Relaxed structures from a DFT study of the coincidence interface of RuAl(110) with Al-terminated α-Al2O3(0001)

They can include metastable forms and reference structures, such as a clean host or a free molecule. Learned potentials proposed many of the starting structures, and made any amorphous part.

A slab (Al75O60Ru35), relaxed in r2SCAN with the first 170 atoms held:
170
Lattice="0 8.4365 0 -11.931 -4.2182 0 0 0 29.4105" pbc="T T F"
Ru -9.279 -3.057 6.376
Al -7.785 -0.944 6.382
Ru -9.279 1.169 6.323
Ru -6.286 1.162 6.344
Ru -0.322 1.16 6.344
Ru -6.294 5.386 6.336
Ru -3.317 5.383 6.347
Al -10.766 -0.944 6.386
Al -4.788 -0.941 6.412
Ru -3.297 1.163 6.352
Al -10.778 3.269 6.406
Al -7.784 3.274 6.384
Al -4.798 3.271 6.381
Al -1.815 3.276 6.382
Ru -0.327 5.377 6.351
Al -1.816 7.485 6.417
Al -10.741 1.162 8.427
Al -7.809 1.167 8.398
Al -4.782 1.164 8.438
Al -1.798 1.162 8.429
Al -7.752 5.384 8.447
Al -4.813 5.389 8.425
Al -1.831 5.381 8.43
Al -10.803 -3.058 8.459
Ru -9.27 -0.963 8.461
Ru -6.292 -0.924 8.481
Ru -3.299 -0.943 8.522
Ru -9.278 3.291 8.47
Ru -6.289 3.261 8.467
Ru -3.31 3.274 8.475
Ru -0.323 3.285 8.469
Ru -0.33 7.47 8.506
Ru -9.279 -3.059 10.526
Al -10.775 -0.953 10.543
Ru -9.25 1.165 10.529
Ru -6.292 1.173 10.538
Al -7.752 3.286 10.547
Al -4.791 3.289 10.535
Al -1.831 3.27 10.517
Al -4.814 -0.95 10.579
Al -7.758 -0.949 10.574
Ru -3.324 1.155 10.599
Ru -0.361 1.155 10.599
Al -10.797 3.274 10.598
Ru -6.266 5.392 10.563
Ru -3.273 5.406 10.577
Ru -0.348 5.385 10.553
Al -1.804 7.495 10.655
Al -10.693 -3.092 12.606
Al -10.848 1.159 12.56
Al -7.712 1.164 12.646
Ru -3.288 3.232 12.632
Al -7.847 5.397 12.58
Al -4.664 5.368 12.64
Ru -9.292 -0.888 12.675
Al -1.86 1.129 12.716
Ru -4.834 1.172 12.678
Ru -9.229 3.204 12.663
Ru -0.393 3.209 12.695
Ru -6.221 3.275 12.711
Ru -6.267 -0.92 12.776
Ru -3.365 -0.901 12.802
Ru -1.831 5.364 12.761
Ru -0.317 7.565 13.034
Al -10.806 -0.991 14.455
Ru -6.192 5.459 14.475
Al -7.772 3.559 14.594
Al -7.937 -1.136 14.678
Al -10.37 2.878 14.68
Al -1.74 3.723 14.777
Al -2.26 6.621 14.819
Al -4.8 2.983 14.937
Al -4.738 -0.063 15.166
Al -0.351 0.232 15.315
O -3.125 2.923 15.664
O -5.515 1.516 15.802
O -5.418 4.277 16.014
O -8.109 -2.317 16.137
O -10.451 4.258 16.093
O -5.645 -1.362 16.161
O -10.501 -1.218 16.228
O -7.923 0.146 16.18
O -3.255 0.14 16.243
O -0.906 1.636 16.23
O -10.436 1.683 16.178
O -8.09 2.885 16.242
O -0.774 4.298 16.215
O -1.036 7.194 16.213
O -3.163 6.005 16.256
Al -9.646 -2.731 16.915
Al -9.563 0.231 16.925
Al -6.92 1.643 16.855
Al -2.643 1.692 16.869
Al -4.749 5.611 16.93
Al -0.193 5.791 17.009
Al -7.12 -1.251 17.333
Al -0.173 2.931 17.335
Al -9.605 3.005 17.383
Al -2.536 7.309 17.432
O -11.156 0.257 18.244
O -8.925 4.549 18.243
O -11.091 -2.63 18.298
O -8.926 -1.17 18.281
O -6.467 0.338 18.269
O -8.852 1.48 18.292
O -11.258 2.879 18.34
O -1.77 2.887 18.312
O -6.298 5.784 18.301
O -4.088 -1.315 18.418
O -1.729 0.267 18.398
O -3.934 1.616 18.384
O -6.522 2.873 18.37
O -4.073 4.531 18.423
O -1.498 5.826 18.376
Al -4.844 0.156 19.13
Al -0.063 0.171 19.127
Al -4.849 3.017 19.113
Al -7.304 4.443 19.062
Al -2.37 4.425 19.107
Al -9.673 0.162 19.404
Al -9.671 -2.607 19.583
Al -2.408 1.536 19.574
Al -7.315 1.585 19.592
Al -4.824 5.896 19.594
Al -0.086 5.889 19.639
O -7.994 -2.717 20.426
O -5.557 1.627 20.396
O -8.031 3.114 20.431
O -3.337 3.081 20.44
O -5.7 4.32 20.397
O -10.372 -1.141 20.546
O -5.6 -1.063 20.482
O -8.168 0.205 20.513
O -0.837 1.518 20.536
O -10.538 4.429 20.486
O -0.994 4.417 20.479
O -0.812 7.323 20.545
O -3.36 0.234 20.576
O -10.412 1.478 20.569
O -3.243 5.744 20.596
Al -7.228 -1.18 21.485
Al -9.601 3.001 21.527
Al -0.085 3.005 21.522
Al -2.453 7.237 21.546
Al -7.259 4.38 21.702
Al -4.844 0.203 21.788
Al -0.059 0.199 21.773
Al -4.866 2.991 21.766
Al -2.468 4.461 21.77
Al -9.586 0.221 21.922
O -6.496 5.835 22.498
O -11.306 -2.571 22.645
O -6.453 0.171 22.555
O -11.115 3.079 22.643
O -6.427 3.055 22.623
O -1.64 3.068 22.571
O -8.815 4.337 22.598
Al -9.615 -2.615 22.743
O -8.723 -1.171 22.653
O -3.985 -1.127 22.674
O -11.216 0.098 22.679
O -1.633 0.085 22.672
O -4.141 1.625 22.698
Al -2.435 1.572 22.701
O -8.876 1.668 22.652
O -4.042 4.328 22.695
O -1.739 5.858 22.656
Al -4.822 5.844 22.756
Al -0.047 5.84 22.772
Al -7.226 1.603 23.219

A slab (Al73O60Ru33), relaxed in r2SCAN with the first 166 atoms held:
166
Lattice="0 8.4365 0 -11.931 -4.2182 0 0 0 29.4105" pbc="T T F"
Ru -8.1 -1.429 6.569
Al -6.615 0.671 6.622
Ru -5.126 -1.435 6.546
Ru -2.139 2.782 6.508
Ru -11.075 -1.45 6.567
Al -9.596 0.669 6.624
Al -3.644 0.674 6.587
Al -0.64 0.669 6.584
Ru -11.083 2.778 6.557
Ru -8.107 2.773 6.569
Ru -5.136 2.781 6.556
Al -9.578 4.889 6.603
Al -6.645 4.893 6.595
Al -3.636 4.891 6.557
Al -0.626 4.887 6.585
Ru -2.139 6.998 6.563
Al -6.593 -1.432 8.647
Al -9.609 2.775 8.642
Al -3.59 2.787 8.608
Al -0.678 2.781 8.608
Ru -5.132 4.873 8.647
Ru -2.137 4.905 8.636
Ru -11.08 -3.534 8.672
Al -9.59 -1.433 8.666
Ru -11.095 0.658 8.712
Ru -8.101 0.675 8.719
Ru -5.115 0.703 8.71
Ru -2.148 0.664 8.653
Al -6.627 2.787 8.662
Ru -8.113 4.894 8.718
Al -3.655 7.008 8.655
Al -0.629 6.998 8.663
Al -3.662 4.9 10.643
Al -0.655 0.652 10.681
Al -0.674 4.903 10.743
Ru -2.138 6.992 10.749
Ru -11.115 -1.451 10.794
Ru -8.119 -1.43 10.783
Ru -5.132 -1.429 10.784
Al -9.621 0.667 10.765
Al -6.601 0.67 10.793
Al -3.613 0.661 10.798
Ru -11.046 2.78 10.813
Ru -8.09 2.803 10.808
Ru -5.098 2.783 10.759
Ru -2.115 2.793 10.757
Al -9.619 4.914 10.813
Al -6.577 4.92 10.767
Al -3.609 2.687 12.845
Ru -6.549 2.881 12.841
Ru -2.354 4.894 12.788
Al -0.718 6.846 12.83
Al -6.637 -1.404 12.894
Ru -9.709 -1.218 12.891
Ru -8.185 0.7 12.885
Ru -5.186 0.703 12.892
Ru -1.981 0.728 12.878
Al -9.498 2.92 12.891
Al -0.589 2.979 12.933
Ru -5.03 4.911 12.895
Ru -8.075 5.001 12.908
Al -3.584 7.149 12.9
Ru -11.243 -3.628 12.966
Al -9.58 -2.832 14.811
Al -7.097 1.43 15.067
Al -9.644 -0.042 15.234
Al -2.43 1.414 15.195
Al -7.043 4.455 15.194
Al -2.347 4.482 15.248
Al -11.845 4.155 15.316
O -8.732 1.408 15.89
O -6.363 2.896 15.888
O -1.601 2.879 15.851
O -6.438 0.046 16.046
O -1.554 0.088 16.04
O -3.988 1.54 16.092
O -8.772 4.369 16.145
O -11.021 -2.804 16.208
O -8.837 -1.51 16.165
O -11.139 0.017 16.207
O -11.083 2.8 16.184
O -3.907 4.369 16.202
O -6.274 5.697 16.235
O -1.5 5.711 16.226
O -3.937 -1.298 16.321
Al -4.832 0.149 16.694
Al -9.405 2.773 16.846
Al -4.796 2.979 16.804
Al -7.2 -1.352 16.892
Al -0.127 2.821 16.862
Al -2.259 7.152 16.944
Al -11.863 1.428 17.129
Al -4.682 5.691 17.179
Al -9.547 -2.81 17.454
O -7.886 -2.688 18.347
O -5.646 -1.335 18.296
O -5.433 1.296 18.3
O -10.24 1.587 18.251
O -8.026 2.816 18.337
O -5.471 4.01 18.276
O -0.693 4.036 18.296
O -0.908 7.061 18.315
O -10.374 -1.452 18.408
O -7.914 -0.151 18.429
O -3.116 -0.068 18.445
O -0.674 1.484 18.419
O -10.199 4.15 18.365
O -3.136 5.79 18.361
O -3.231 2.819 18.455
Al -9.653 0.08 18.969
Al -7.123 1.389 19.045
Al -2.34 4.326 19.016
Al -11.846 4.152 19.07
Al -7.108 4.264 19.053
Al -2.329 1.423 19.151
Al -4.714 -0.114 19.344
Al -7.152 -1.502 19.56
Al -11.813 -1.445 19.579
Al -9.529 2.873 19.556
Al -4.671 2.897 19.616
Al -2.347 6.951 19.584
O -6.39 2.687 20.339
O -10.894 -0.017 20.442
O -8.638 1.314 20.374
O -6.367 5.442 20.442
O -6.249 0.045 20.457
O -1.511 0.053 20.461
O -3.855 1.308 20.478
O -1.599 2.728 20.5
O -11.164 2.925 20.464
O -8.592 4.16 20.544
O -3.804 4.24 20.498
O -1.591 5.476 20.455
O -11.127 -2.886 20.608
O -3.982 -1.31 20.595
O -8.515 -1.421 20.806
Al -11.892 1.387 21.433
Al -4.758 5.55 21.52
Al -9.505 -2.881 21.604
Al -9.486 -0.03 21.745
Al -11.898 4.211 21.744
Al -2.396 4.174 21.738
Al -7.064 1.403 21.751
Al -2.392 1.397 21.816
Al -7.144 4.187 21.778
Al -4.736 -0.072 21.922
Al -7.307 -1.463 22.461
O -5.581 -1.507 22.542
O -10.357 1.352 22.521
O -5.528 4.184 22.509
O -0.751 4.257 22.519
O -0.691 6.962 22.546
O -5.506 1.359 22.641
O -3.236 5.523 22.648
Al -11.889 -1.455 22.714
O -10.198 -1.44 22.663
O -7.934 0.131 22.696
O -0.826 1.291 22.728
O -7.82 2.754 22.663
O -3.086 2.789 22.691
O -10.348 4.266 22.682
O -8.005 5.437 22.728
O -3.16 0.022 22.771
Al -9.516 2.799 22.782
Al -2.357 6.952 22.811
Al -4.743 2.831 23.3

A slab (Al73O60Ru33), relaxed in r2SCAN with the first 166 atoms held:
166
Lattice="0 8.4365 0 -11.931 -4.2182 0 0 0 29.434" pbc="T T F"
Ru -10.045 -1.444 6.52
Al -8.571 0.663 6.584
Ru -4.101 -1.45 6.538
Ru -10.065 2.772 6.54
Ru -7.078 2.766 6.496
Ru -1.107 2.775 6.517
Ru -1.117 6.986 6.545
Al -11.555 -3.554 6.575
Ru -7.074 -1.445 6.567
Al -11.545 0.663 6.596
Al -5.583 0.658 6.587
Al -2.612 0.662 6.587
Ru -4.101 2.758 6.551
Al -8.563 4.88 6.568
Al -5.583 4.877 6.586
Al -2.609 4.874 6.595
Al -11.531 -1.444 8.576
Al -8.591 -1.44 8.649
Al -11.563 2.777 8.634
Al -8.52 2.777 8.594
Al -5.641 2.77 8.597
Al -2.583 2.77 8.604
Al -2.626 6.983 8.609
Al -5.56 -1.452 8.653
Ru -7.079 0.645 8.666
Ru -10.048 0.698 8.691
Ru -4.106 0.675 8.688
Ru -1.121 0.662 8.669
Ru -10.047 4.864 8.654
Ru -7.078 4.901 8.666
Ru -4.107 4.855 8.692
Ru -1.111 4.879 8.687
Al -11.543 -3.539 10.692
Ru -7.056 -1.451 10.74
Ru -10.112 -1.423 10.729
Ru -10.023 2.785 10.732
Ru -4.102 2.756 10.715
Ru -1.121 2.791 10.736
Al -8.573 4.913 10.743
Al -2.639 4.892 10.739
Al -5.623 0.65 10.805
Al -11.56 0.687 10.757
Al -8.536 0.657 10.805
Al -2.6 0.67 10.77
Ru -7.076 2.77 10.756
Al -5.592 4.885 10.763
Ru -4.061 6.998 10.791
Ru -1.119 6.997 10.76
Al -8.558 -1.387 12.723
Al -5.632 -1.506 12.848
Ru -1.048 0.745 12.824
Ru -11.494 2.822 12.815
Al -5.49 2.788 12.815
Ru -2.669 2.895 12.795
Ru -10.121 -3.508 12.851
Al -11.596 -1.384 12.897
Ru -4.113 0.583 12.937
Ru -10.096 0.653 12.909
Ru -7.05 0.682 12.935
Al -8.627 2.758 12.902
Ru -7.085 4.822 12.904
Ru -1.249 4.869 12.876
Al -2.491 7.082 12.902
Al -8.534 5.364 14.826
Al -11.818 1.359 14.868
Al -2.401 1.371 14.85
Al -5.941 4.297 15.13
Al -11.772 -4.137 15.274
Al -9.386 0.053 15.295
Al -2.4 4.247 15.256
Al -4.754 -0.049 15.369
O -8.669 -1.532 15.889
O -4.094 4.246 15.912
O -1.569 0.117 16.018
O -11.177 2.703 16.038
O -1.64 2.728 16.024
O -6.205 2.765 16.021
O -1.424 5.618 16.048
O -11.063 -2.749 16.119
O -11.132 0.114 16.062
O -6.371 0.054 16.05
O -8.648 1.445 16.083
O -3.768 1.376 16.12
O -8.915 4.328 16.145
O -3.916 6.98 16.093
O -6.213 5.7 16.154
Al -11.907 -1.379 16.903
Al -7.1 -1.368 16.926
Al -9.477 2.815 16.902
Al -2.328 7.06 16.897
Al -4.693 2.792 16.969
Al -7.086 1.461 17.099
Al -4.729 5.707 17.286
Al -9.586 -2.855 17.371
Al -11.898 1.418 17.489
Al -2.352 1.405 17.49
O -7.897 -2.67 18.211
O -10.432 -1.379 18.198
O -5.644 -1.378 18.247
O -7.863 -0.111 18.162
O -10.254 1.533 18.242
O -5.453 1.538 18.197
O -8.035 2.832 18.181
O -3.249 2.839 18.224
O -10.289 4.09 18.246
O -5.425 4.135 18.217
O -0.712 4.11 18.207
O -3.068 5.737 18.185
O -0.893 7.055 18.215
O -3.066 -0.103 18.252
O -0.71 1.541 18.254
Al -9.474 0.021 19.043
Al -7.123 4.245 18.986
Al -11.901 -4.198 19.106
Al -4.769 0.037 19.063
Al -2.368 4.254 19.085
Al -11.884 -1.397 19.532
Al -7.126 -1.401 19.5
Al -9.493 2.819 19.511
Al -4.758 2.833 19.529
Al -2.367 7.038 19.527
O -11.161 -2.892 20.398
O -8.76 -1.285 20.393
O -3.983 -1.294 20.412
O -10.998 0.005 20.387
O -6.223 0.009 20.387
O -1.446 0 20.401
O -8.771 1.32 20.379
O -4.001 1.332 20.387
O -11.148 2.922 20.418
O -6.377 2.926 20.391
O -1.597 2.931 20.41
O -8.613 4.222 20.378
O -3.826 4.225 20.392
O -6.391 5.543 20.377
O -1.614 5.544 20.381
Al -9.519 -2.801 21.395
Al -11.906 1.422 21.409
Al -7.137 1.422 21.385
Al -2.369 1.424 21.411
Al -4.758 5.642 21.393
Al -7.14 4.228 21.634
Al -9.524 0.01 21.661
Al -4.757 0.009 21.673
Al -11.913 4.223 21.697
Al -2.37 4.226 21.685
O -10.23 -1.433 22.512
O -5.462 -1.433 22.516
O -7.937 0.109 22.518
O -3.168 0.113 22.531
O -10.388 1.36 22.517
O -5.622 1.361 22.516
O -0.849 1.364 22.528
O -7.842 2.787 22.501
O -3.081 2.786 22.526
O -10.321 4.327 22.535
O -5.555 4.329 22.511
O -0.779 4.328 22.531
O -8.005 5.575 22.503
O -3.237 5.578 22.521
O -0.697 6.999 22.531
Al -11.92 -1.392 22.629
Al -7.156 -1.396 22.613
Al -9.532 2.824 22.618
Al -4.776 2.826 22.635
Al -2.39 7.044 22.637

A slab (Al72O60Ru32), relaxed in r2SCAN with the first 164 atoms held:
164
Lattice="0 8.4365 0 -11.931 -4.2182 0 0 0 29.4105" pbc="T T F"
Ru -7.136 -1.816 6.922
Al -5.661 0.298 6.921
Ru -4.177 6.63 6.848
Ru -1.152 6.624 6.849
Al -11.578 -3.922 6.898
Ru -10.097 -1.805 6.91
Al -11.587 0.293 6.946
Al -8.602 0.298 6.937
Al -2.665 0.293 6.889
Ru -10.101 2.387 6.887
Ru -7.114 2.408 6.869
Ru -4.143 2.401 6.887
Ru -1.149 2.402 6.884
Al -8.618 4.509 6.924
Al -5.643 4.513 6.904
Al -2.647 4.519 6.88
Al -8.569 2.412 8.948
Al -2.691 6.631 8.901
Al -11.582 -1.808 9
Al -8.618 -1.814 9.044
Al -5.633 -1.807 9.016
Ru -10.076 0.313 9.032
Ru -7.123 0.289 9.04
Ru -4.171 0.313 8.983
Ru -1.154 0.281 8.96
Al -11.599 2.406 8.962
Al -5.66 2.41 9.001
Al -2.647 2.41 8.98
Ru -10.109 4.502 9.003
Ru -7.117 4.532 9.007
Ru -4.139 4.513 8.959
Ru -1.175 4.536 8.995
Al -11.603 -3.87 11.05
Al -11.61 0.271 11.004
Al -2.653 0.341 10.958
Al -8.643 4.533 11.027
Al -5.538 4.53 11.026
Ru -10.066 2.41 11.108
Ru -4.172 2.411 11.087
Ru -1.156 2.4 11.081
Al -2.71 4.504 11.082
Ru -4.101 6.649 11.081
Ru -1.195 6.653 11.07
Ru -10.087 -1.826 11.191
Ru -7.112 -1.827 11.181
Al -8.536 0.271 11.193
Al -5.668 0.305 11.162
Ru -7.173 2.423 11.153
Ru -11.594 2.671 12.991
Ru -7.051 4.493 13.013
Ru -10.185 0.317 13.137
Ru -3.977 0.307 13.116
Al -2.645 2.54 13.108
Ru -1.125 4.592 13.088
Al -11.687 -1.802 13.216
Al -5.562 -1.765 13.209
Ru -1.27 0.278 13.178
Al -5.612 2.342 13.249
Al -2.697 6.515 13.231
Al -8.632 2.351 13.311
Al -8.581 -1.748 13.354
Ru -4.229 4.486 13.36
Ru -7.034 0.284 13.454
Al -11.839 1.354 15.053
Al -11.891 -4.093 15.501
Al -4.739 0.043 15.543
Al -9.41 0.06 15.512
Al -2.328 4.233 15.458
Al -7.136 4.284 15.518
O -6.46 0.089 15.947
O -4.016 4.308 15.938
O -11.044 -2.676 16.044
O -8.717 -1.462 16.016
O -11.142 2.779 16.007
O -1.596 0.081 16.098
O -8.677 1.526 16.119
O -3.885 1.476 16.085
O -6.347 2.794 16.061
O -1.558 2.813 16.13
O -8.797 4.307 16.1
O -6.269 5.716 16.08
O -3.926 7.006 16.075
O -11.125 0.173 16.206
O -1.395 5.663 16.153
Al -7.127 -1.355 16.906
Al -4.745 2.876 16.888
Al -11.901 -1.374 16.983
Al -9.506 2.893 16.958
Al -2.358 7.105 16.96
Al -9.507 -2.77 17.197
Al -7.138 1.483 17.207
Al -2.363 1.462 17.219
Al -4.748 5.682 17.178
Al 0.001 5.64 17.65
O -7.883 -2.64 18.203
O -10.432 -1.354 18.211
O -5.655 -1.334 18.172
O -7.869 -0.052 18.17
O -3.08 -0.056 18.218
O -5.502 1.557 18.183
O -0.717 1.568 18.234
O -8.052 2.869 18.232
O -3.287 2.868 18.192
O -10.289 4.157 18.184
O -5.466 4.171 18.17
O -3.086 5.77 18.181
O -10.258 1.582 18.283
O -0.723 4.136 18.303
O -0.886 7.087 18.274
Al -4.756 0.066 19.035
Al -7.126 4.291 19.027
Al -11.902 -4.128 19.094
Al -9.488 0.034 19.078
Al -2.417 4.262 19.081
Al -7.122 -1.367 19.487
Al -4.758 2.843 19.482
Al -9.497 2.861 19.542
Al -2.372 7.084 19.542
Al -11.909 -1.373 19.558
O -11.168 -2.86 20.404
O -4 -1.261 20.392
O -8.76 -1.249 20.394
O -11 0.037 20.407
O -6.231 0.034 20.371
O -1.454 0.041 20.413
O -8.777 1.353 20.398
O -4.017 1.358 20.375
O -11.144 2.968 20.426
O -6.377 2.967 20.384
O -1.616 2.954 20.43
O -3.847 4.248 20.38
O -8.62 4.268 20.387
O -6.393 5.578 20.363
O -1.63 5.581 20.403
Al -9.525 -2.762 21.4
Al -11.918 1.457 21.426
Al -7.142 1.453 21.383
Al -2.377 1.456 21.404
Al -4.762 5.672 21.382
Al -7.147 4.263 21.646
Al -11.921 -4.177 21.701
Al -9.531 0.048 21.681
Al -4.764 0.041 21.65
Al -2.375 4.255 21.685
O -8.008 -2.821 22.505
O -10.238 -1.399 22.521
O -5.466 -1.401 22.502
O -7.941 0.144 22.528
O -3.179 0.141 22.518
O -10.396 1.398 22.535
O -5.632 1.391 22.5
O -0.856 1.396 22.54
O -7.849 2.822 22.503
O -3.092 2.816 22.524
O -10.326 4.365 22.543
O -5.562 4.365 22.507
O -0.786 4.36 22.544
O -3.248 5.61 22.515
O -0.701 7.035 22.541
Al -7.156 -1.358 22.616
Al -9.539 2.862 22.638
Al -4.785 2.858 22.601
Al -2.397 7.074 22.637
Al 0.001 2.857 22.653

A slab (Al73O60Ru33), relaxed in r2SCAN with the first 166 atoms held:
166
Lattice="0 8.4365 0 -11.931 -4.2182 0 0 0 29.4105" pbc="T T F"
Ru -7.095 -1.516 6.677
Al -5.61 0.595 6.702
Ru -7.088 2.699 6.633
Ru -1.13 2.704 6.649
Ru -4.131 6.923 6.623
Ru -1.122 6.919 6.634
Al -11.57 -3.623 6.671
Ru -10.069 -1.514 6.65
Al -11.56 0.592 6.722
Al -8.581 0.594 6.71
Al -2.624 0.59 6.697
Ru -10.073 2.698 6.65
Ru -4.11 2.702 6.662
Al -8.576 4.81 6.675
Al -5.607 4.81 6.677
Al -2.617 4.817 6.672
Al -11.554 -1.503 8.727
Al -11.561 2.704 8.74
Al -8.543 2.71 8.722
Al -5.637 2.707 8.746
Al -2.614 2.703 8.75
Ru -10.073 4.801 8.748
Al -2.657 6.931 8.685
Al -8.594 -1.509 8.768
Al -5.588 -1.512 8.767
Ru -10.055 0.623 8.815
Ru -7.092 0.589 8.803
Ru -4.13 0.609 8.787
Ru -1.121 0.581 8.771
Ru -7.086 4.831 8.776
Ru -4.114 4.805 8.75
Ru -1.143 4.835 8.782
Al -11.524 -3.602 10.837
Al -11.568 0.593 10.844
Al -2.621 0.627 10.821
Ru -4.17 2.7 10.832
Ru -1.104 2.713 10.828
Al -8.614 4.847 10.804
Ru -1.155 6.917 10.835
Ru -10.08 -1.502 10.865
Ru -7.082 -1.518 10.881
Al -8.536 0.585 10.937
Al -5.633 0.589 10.931
Ru -10.039 2.713 10.868
Ru -7.117 2.727 10.9
Al -5.554 4.837 10.852
Al -2.68 4.79 10.865
Ru -4.064 6.926 10.853
Al -2.652 2.733 12.777
Al -5.575 -1.538 12.92
Ru -1.079 0.61 12.938
Ru -11.599 2.759 12.875
Ru -7.124 4.716 12.876
Ru -1.183 4.797 12.949
Al -11.58 -1.518 12.974
Al -8.572 -1.499 12.976
Ru -10.109 0.553 12.989
Ru -4.042 0.564 13.009
Al -5.594 2.647 13.035
Ru -10.006 4.801 12.965
Al -2.59 6.906 13.005
Ru -7.06 0.551 13.109
Al -8.634 2.613 13.055
Ru -4.149 4.787 13.064
Al -11.788 1.348 14.938
Al -2.331 1.291 14.981
Al -11.78 -4.161 15.345
Al -2.33 4.301 15.333
Al -9.372 0.025 15.423
Al -4.752 -0.028 15.419
Al -7.087 4.254 15.459
O -6.384 0.064 16.029
O -11.132 2.714 16.038
O -1.594 2.721 15.984
O -6.288 2.771 16.039
O -3.937 4.278 16.029
O -11.032 -2.756 16.075
O -8.704 -1.457 16.057
O -11.123 0.117 16.106
O -1.546 0.097 16.116
O -3.763 1.399 16.131
O -8.641 1.462 16.113
O -8.757 4.266 16.061
O -6.241 5.676 16.076
O -1.368 5.655 16.1
O -3.89 7.001 16.084
Al -11.87 -1.405 16.929
Al -7.1 -1.384 16.899
Al -9.457 2.845 16.928
Al -4.718 2.871 16.908
Al -2.329 7.047 16.964
Al -9.47 -2.799 17.165
Al -7.091 1.429 17.175
Al -4.719 5.654 17.172
Al -11.883 1.411 17.55
Al -2.364 1.413 17.584
O -7.857 -2.683 18.202
O -10.425 -1.38 18.198
O -5.623 -1.392 18.198
O -7.822 -0.09 18.199
O -5.433 1.535 18.179
O -8.009 2.826 18.215
O -3.242 2.846 18.247
O -10.237 4.111 18.18
O -5.428 4.134 18.192
O -0.71 4.103 18.221
O -3.049 5.756 18.197
O -0.86 7.062 18.248
O -3.06 -0.106 18.276
O -10.231 1.534 18.261
O -0.691 1.545 18.253
Al -9.456 0.002 19.048
Al -7.103 4.255 19.016
Al -4.768 0.016 19.058
Al -11.835 4.25 19.091
Al -2.364 4.267 19.094
Al -11.857 -1.394 19.54
Al -7.103 -1.41 19.481
Al -9.458 2.819 19.516
Al -4.736 2.823 19.51
Al -2.34 7.044 19.56
O -11.133 -2.895 20.392
O -8.737 -1.287 20.39
O -3.965 -1.298 20.42
O -10.976 0.009 20.394
O -6.196 -0.003 20.38
O -1.42 0.011 20.407
O -8.747 1.321 20.394
O -3.981 1.329 20.389
O -11.114 2.934 20.409
O -6.347 2.926 20.395
O -1.573 2.93 20.421
O -8.587 4.223 20.384
O -3.81 4.226 20.394
O -6.367 5.541 20.376
O -1.59 5.544 20.394
Al -9.492 -2.798 21.39
Al -11.881 1.423 21.417
Al -7.112 1.419 21.387
Al -2.343 1.425 21.418
Al -4.733 5.64 21.396
Al -7.115 4.228 21.646
Al -9.498 0.013 21.663
Al -4.729 0.006 21.67
Al -11.889 4.229 21.692
Al -2.344 4.223 21.693
O -10.205 -1.432 22.511
O -5.438 -1.435 22.518
O -7.911 0.108 22.52
O -3.142 0.11 22.536
O -10.365 1.364 22.521
O -5.599 1.355 22.513
O -0.821 1.366 22.534
O -7.815 2.786 22.508
O -3.058 2.784 22.531
O -10.297 4.329 22.532
O -5.53 4.329 22.516
O -0.753 4.33 22.542
O -7.982 5.577 22.506
O -3.21 5.578 22.528
O -0.669 7.003 22.529
Al -11.894 -1.39 22.641
Al -7.13 -1.396 22.613
Al -9.506 2.828 22.618
Al -4.754 2.823 22.618
Al -2.362 7.042 22.654
